Relaxed structures: Pnma K2SO4(010) on Pm-3m BaSnO3(110)

1 cell of K2SO4(010) on 3 of BaSnO3(110), with [100] along [1-11]; the film is strained by +1.8% and −3.2% in the plane and +0.7% along its normal. The learned potential PET-MAD placed the film on the substrate, for up to three pairs of terminations. DFT then relaxed up to 6 Å on each side of the interface, with the rest of the substrate held and the rest of the film rigid, and the same atoms of each slab alone.

The interface (21 Ba, 28 K, 119 O, 14 S and 21 Sn atoms), relaxed in r2SCAN+rVV10:
203
Lattice="4.1233 5.8312 0 -8.2465 5.8312 0 0 0 53.76" pbc="T T F"
O -6.184 4.471 6.771
O -2.061 4.47 6.771
O 2.063 4.471 6.771
Ba -4.122 5.684 7.779
Ba 0.001 5.684 7.779
Ba -4.122 11.515 7.779
O 0.001 2.621 7.923
O -4.122 8.452 7.923
O 0.001 8.452 7.923
Sn -2.06 2.974 8.02
Sn 2.063 2.974 8.02
Sn -2.06 8.805 8.02
O -6.185 7.136 9.218
O -2.061 7.136 9.218
O 2.062 7.136 9.218
O -2.065 4.23 9.591
O 2.058 4.23 9.591
O -2.065 10.061 9.591
O -0.001 0.017 10.85
Ba -0.002 2.889 10.901
Sn -6.185 5.826 10.854
O -4.124 5.848 10.85
Sn -2.062 5.826 10.854
O -0.001 5.848 10.85
Sn 2.061 5.826 10.854
Ba -4.126 8.72 10.901
Ba -0.003 8.72 10.901
O -2.062 1.458 12.323
O -6.185 4.373 12.323
O -2.062 4.373 12.323
O 2.062 4.373 12.323
O -6.185 7.289 12.323
O -2.062 7.289 12.323
Ba 0 0 13.781
O -4.123 2.916 13.781
Sn -2.062 2.916 13.781
O 0 2.916 13.781
Sn 2.062 2.916 13.781
Ba -4.123 5.831 13.781
Ba 0 5.831 13.781
O -4.123 8.747 13.781
Sn -2.062 8.747 13.781
O -2.062 1.458 15.239
O -6.185 4.373 15.239
O -2.062 4.373 15.239
O 2.062 4.373 15.239
O -6.185 7.289 15.239
O -2.062 7.289 15.239
O 0 0 16.696
Ba -4.123 2.916 16.696
Ba 0 2.916 16.696
Sn -6.185 5.831 16.696
O -4.123 5.831 16.696
Sn -2.062 5.831 16.696
O 0 5.831 16.696
Sn 2.062 5.831 16.696
Ba -4.123 8.747 16.696
O -2.062 1.458 18.154
O -6.185 4.373 18.154
O -2.062 4.373 18.154
O 2.062 4.373 18.154
O -6.185 7.289 18.154
O -2.062 7.289 18.154
Ba 0 0 19.612
O -4.123 2.916 19.612
Sn -2.062 2.916 19.612
O 0 2.916 19.612
Sn 2.062 2.916 19.612
Ba -4.123 5.831 19.612
Ba 0 5.831 19.612
O -4.123 8.747 19.612
Sn -2.062 8.747 19.612
O -2.062 1.458 21.07
O -6.185 4.373 21.07
O -2.062 4.373 21.07
O 2.062 4.373 21.07
O -6.185 7.289 21.07
O -2.062 7.289 21.07
O 0.001 0.001 22.531
Ba 0.028 2.885 22.508
Sn -6.177 5.833 22.537
O -4.117 5.831 22.52
Sn -2.068 5.841 22.519
Sn 2.061 5.82 22.531
O -0.007 5.878 22.54
Ba -4.136 8.734 22.548
Ba -0.021 8.742 22.495
O -2.03 4.321 23.878
O 1.988 4.287 23.864
O -2.036 10.124 23.868
O -6.16 7.223 24.098
O -2.121 7.193 24.106
O 2.11 7.155 24.12
Sn -2.063 2.941 25.327
O 0.02 8.458 25.351
O -4.146 8.702 25.392
Sn -2.051 8.759 25.424
O 0.004 2.692 25.475
Sn 2.048 3.007 25.469
Ba -0.056 5.741 25.46
Ba -4.153 5.775 25.53
Ba -4.001 11.556 25.479
O -6.071 4.366 26.707
O 2.014 4.572 26.713
O -2.083 4.171 26.814
O -5.931 7.237 27.108
O -2.376 7.265 27.166
O -7.738 6.083 28.25
O -0.302 6.918 28.351
K -4.313 9.329 28.351
K -4.072 3.963 28.55
S -6.515 6.878 28.466
S -1.77 7.077 28.535
K 2.251 6.802 28.564
K -0.215 4.195 28.669
O 1.406 2.297 29.156
O -2.351 5.894 29.154
O -5.51 6.129 29.235
O -2.033 8.255 29.394
O -2.019 2.869 30.328
O 1.774 4.971 30.343
O -4.797 9.327 31.313
K -3.672 6.842 31.352
K -2.264 10.286 31.405
S -2.291 3.676 31.547
O -3.694 4.164 31.49
S 2.685 4.761 31.491
K 0.073 6.925 31.495
K 0.665 2.355 31.649
O 3.619 5.895 31.607
O -1.327 4.784 31.651
O -2.142 2.805 32.742
O 1.858 4.641 32.725
O -5.686 6.451 33.136
O -1.962 8.184 33.138
O 0.843 1.824 34.339
K -4.094 4.12 34.343
K -0.366 4.303 34.345
O -7.365 5.209 34.343
O -2.531 6.162 34.349
S -6.549 6.434 34.341
K 2.5 6.63 34.344
O -0.249 6.966 34.343
S -1.682 7.363 34.342
K -4.662 8.895 34.341
O -5.689 6.454 35.548
O -1.962 8.196 35.538
O -1.996 2.887 36.002
O 1.73 4.625 35.995
K 0.703 2.183 37.201
S -2.277 3.714 37.202
O -3.71 4.111 37.199
S 2.59 4.643 37.202
O -1.429 4.916 37.203
O 3.409 5.866 37.202
K -3.593 6.773 37.196
K 0.132 6.959 37.199
O -4.803 9.252 37.202
K -2.336 10.281 37.199
O -1.999 2.886 38.401
O 1.729 4.625 38.407
O -5.686 6.451 38.852
O -1.962 8.184 38.853
O 0.843 1.824 40.054
K -4.094 4.12 40.058
K -0.366 4.303 40.06
O -7.365 5.209 40.059
O -2.531 6.162 40.064
S -6.549 6.434 40.057
K 2.5 6.63 40.059
O -0.249 6.966 40.059
S -1.682 7.363 40.057
K -4.662 8.895 40.056
O -5.689 6.454 41.264
O -1.962 8.196 41.253
O -2.019 2.905 41.746
O 1.736 4.618 41.748
K 0.754 2.176 42.903
S -2.291 3.741 42.944
O -3.72 4.146 42.925
S 2.614 4.644 42.947
O -1.408 4.92 42.941
O 3.428 5.872 42.941
K -3.598 6.801 42.938
K 0.116 7.002 42.898
O -4.773 9.266 42.934
K -2.313 10.273 42.938
O -2.042 2.932 44.167
O 1.765 4.612 44.168
O -5.79 6.503 44.572
O -1.871 8.101 44.568
K -0.354 4.321 45.642
K 2.513 6.667 45.64
O 0.784 1.95 45.762
O -7.509 5.353 45.835
O -2.377 6.1 45.838
S -6.627 6.545 45.816
O -0.103 6.949 45.751
S -1.546 7.328 45.812
K -4.364 4.373 45.961
K -4.352 8.733 45.956
O -5.736 6.579 46.98
O -1.804 8.183 46.974

The strained slab of Pnma K2SO4(010) alone (28 K, 56 O and 14 S atoms), relaxed in r2SCAN+rVV10:
98
Lattice="4.1233 5.8312 0 -8.2465 5.8312 0 0 0 33.6" pbc="T T F"
O -5.749 6.576 7.031
O -1.811 8.168 7.033
K -4.362 4.373 8.049
K -4.353 8.739 8.05
O -7.513 5.349 8.187
O -2.383 6.098 8.19
S -6.633 6.544 8.198
S -1.548 7.324 8.201
O 0.772 1.945 8.254
O -0.106 6.939 8.259
K -0.362 4.314 8.367
K 2.505 6.661 8.367
O -5.789 6.504 9.438
O -1.867 8.107 9.44
O -2.044 2.925 9.843
O 1.758 4.61 9.839
K -3.608 6.799 11.049
K 0.75 2.171 11.098
S -2.295 3.736 11.065
O -3.722 4.145 11.079
S 2.607 4.642 11.06
O -1.408 4.913 11.066
O 3.419 5.872 11.066
K 0.112 6.997 11.101
O -4.777 9.265 11.07
K -2.315 10.262 11.055
O -2.025 2.901 12.263
O 1.73 4.613 12.26
O -5.69 6.448 12.737
O -1.966 8.181 12.739
O 0.839 1.821 13.94
K -4.098 4.117 13.944
K -0.37 4.3 13.946
O -2.535 6.158 13.95
S -6.553 6.431 13.943
K 2.496 6.627 13.945
O -0.253 6.963 13.944
S -1.686 7.36 13.943
K -4.666 8.892 13.942
O -3.246 11.037 13.944
O -5.693 6.451 15.149
O -1.966 8.193 15.139
O -2 2.884 15.602
O 1.726 4.622 15.596
K 0.699 2.18 16.802
S -2.281 3.711 16.803
O -3.714 4.108 16.8
S 2.586 4.64 16.803
O -1.433 4.912 16.804
O 3.405 5.863 16.803
K -3.597 6.77 16.797
K 0.128 6.956 16.8
O -4.807 9.249 16.803
K -2.34 10.278 16.8
O -2.003 2.883 18.003
O 1.725 4.622 18.008
O -5.69 6.448 18.453
O -1.966 8.181 18.454
O 0.839 1.821 19.655
K -4.098 4.117 19.659
K -0.37 4.3 19.661
O -2.535 6.158 19.665
S -6.553 6.431 19.658
K 2.496 6.627 19.66
O -0.253 6.963 19.66
S -1.686 7.36 19.658
K -4.666 8.892 19.657
O -3.246 11.037 19.66
O -5.693 6.451 20.865
O -1.966 8.193 20.854
O -2.023 2.902 21.348
O 1.732 4.615 21.349
K 0.75 2.173 22.504
S -2.295 3.738 22.545
O -3.724 4.143 22.526
S 2.61 4.641 22.548
O -1.412 4.917 22.542
O 3.423 5.869 22.542
K -3.602 6.798 22.539
K 0.112 6.999 22.499
O -4.777 9.262 22.535
K -2.317 10.27 22.539
O -2.046 2.929 23.768
O 1.761 4.609 23.769
O -5.794 6.5 24.173
O -1.875 8.098 24.169
K -0.359 4.318 25.243
K 2.509 6.664 25.241
O 0.78 1.947 25.363
O -7.513 5.35 25.436
O -2.381 6.097 25.439
S -6.631 6.542 25.417
O -0.107 6.946 25.352
S -1.55 7.324 25.413
K -4.368 4.37 25.562
K -4.356 8.729 25.557
O -5.74 6.576 26.581
O -1.808 8.18 26.575
